Relaxed surfaces of Mg3V2O8 (Cmce)

Miller indices refer to the conventional cell with roughly a = 6.0 Å, b = 11.5 Å, c = 8.3 Å. A slab's termination, or an adsorbate's site, needn't be the most stable one. Unless it was free, the lattice is the bulk crystal's, which may come from another functional.

A (110) slab with NH3 added as an adsorbate (H3Mg12NO32V8), relaxed in r2SCAN with the first 38 atoms held:
56
Lattice="6.4646 0 0 0 8.2921 0 0 0 26.2563" pbc="T T F"
O 0.105 3.858 5.916
O 4.746 2.074 6.684
V 6.07 3.018 7.17
O 2.641 4.397 7.247
Mg 2.993 2.501 7.362
O 1.053 1.896 7.759
O 0.806 6.398 7.937
Mg 0.678 0.02 8.127
O 5.492 4.134 8.424
V 2.034 5.262 8.513
Mg 5.313 6.115 8.52
O 5.245 8.211 8.665
O 3.37 1.855 9.24
O 3.395 6.108 9.174
O 1.403 4.163 9.68
V 4.653 0.954 9.898
Mg 1.507 2.111 9.904
O 1.238 0.029 10.043
O 5.914 2.064 10.507
Mg 5.904 4.114 10.458
O 5.886 6.175 10.578
Mg 3.825 6.205 11.142
O 4.071 0.003 11.162
O 3.955 4.116 11.295
V 0.64 7.291 11.255
O 1.956 2.277 11.864
O 1.961 6.423 11.893
V 3.277 3.145 12.502
O 6.426 8.262 12.461
Mg 0.092 2.059 12.614
O 6.31 4.149 12.595
O 4.496 2.029 13.178
O 4.467 6.21 13.25
Mg 4.478 8.26 13.298
O 2.679 4.175 13.713
V 5.728 5.1 13.858
Mg 2.41 6.257 13.852
O 2.514 0.017 14.076
O 0.554 6.001 14.522
O 0.525 1.935 14.581
O 5.136 4.08 15.087
V 1.878 1.103 15.244
Mg 5.131 1.953 15.434
O 4.867 8.221 15.37
Mg 3.239 4.146 15.597
O 3.073 2.245 15.831
O 2.868 6.017 16.036
Mg 0.917 6.632 16.377
O 1.28 0.229 16.531
V 4.311 7.123 16.621
O 5.646 6.188 17.112
N 5.591 2.075 17.529
H 0.019 1.611 17.688
O 3.834 7.989 17.886
H 4.888 1.491 17.984
H 5.617 2.972 18
